Crystal record: Na6OPo2 (P-3m1)

Na6OPo2 was built from K6OPo2 (P-3m1; itself a constructed crystal) by replacing K by Na.

We optimised the atoms and lattice with plane-wave r2SCAN in our DFT code, keeping the symmetry. We then ran the hybrid HSE06 (VASP) on the result. For comparison we relaxed it with PBEsol (our DFT code) and the machine-learned potential PET-MAD-S 1.6.

Computing times, on virtual CPUs of a shared AMD EPYC server
Method | k-points | One run
r2SCAN (our DFT code) | 4×4×4 | 32 s on 1 CPU
PBEsol (our DFT code) | 4×4×4 | 22 s on 1 CPU
MS-B86bl (VASP) | 4×4×4 | not given
HSE06 (VASP) | 2×2×2 | not given
DD-r2SCANH (VASP) | 2×2×2 | not given
PET-MAD-S 1.6 | n/a | under 1 s on 1 CPU
One run is the wall time to compute the 9-atom cell from scratch, at fixed geometry with those k-points, plus any analysis of its bands, orbitals and charges, which differs between methods. One run of DD-r2SCANH (VASP) leaves out the run for its permittivity.

Spin-orbit coupling splits the 6p bands of Po by 2 eV or more, so the gaps, masses and densities of states of a method without it are rough.

Trigonal, P-3m1 (No. 164), with a = 6.909 Å, c = 5.366 Å
O 1a (0, 0, 0)
Na 6i (0.3277, 0.1638, 0.216)
Po 2d (1/3, 2/3, 0.281)

Na has 1 O at 2.28 and 4 Po at 3.35 to 3.47 Å.

Property | Method and value
Band gap (eV) | r2SCAN gives 1.27, HSE06 gives 1.40, PBEsol gives 0.66
Formation energy (eV/atom) | r2SCAN gives −1.086, PBEsol gives −0.913
Volume per atom (Å³) | r2SCAN gives 24.65, PBEsol gives 24.46, PET-MAD-S 1.6 gives 24.61
Mean static permittivity | r2SCAN gives 11.9
Bulk modulus (GPa) | PBEsol gives 24, PET-MAD-S 1.6 gives 23
Harmonic-mean electron mass (m_e) | r2SCAN gives 0.160, PBEsol gives 0.108
Harmonic-mean hole mass (m_e) | r2SCAN gives 0.93, PBEsol gives 0.89
Mean electronic permittivity | r2SCAN gives 5.12
Shear modulus (GPa) | PBEsol gives 14, PET-MAD-S 1.6 gives 14
Debye temperature from elasticity (K) | PBEsol gives 207, PET-MAD-S 1.6 gives 208

In r2SCAN the gap is indirect; the valence edge is mainly Po p; the conduction edge is mainly Na s and Po s. The hybrid DD-r2SCANH in the program VASP disagrees on the band gap, giving 2.10 eV.

At 0 K, r2SCAN finds no imaginary vibration at the zone centre.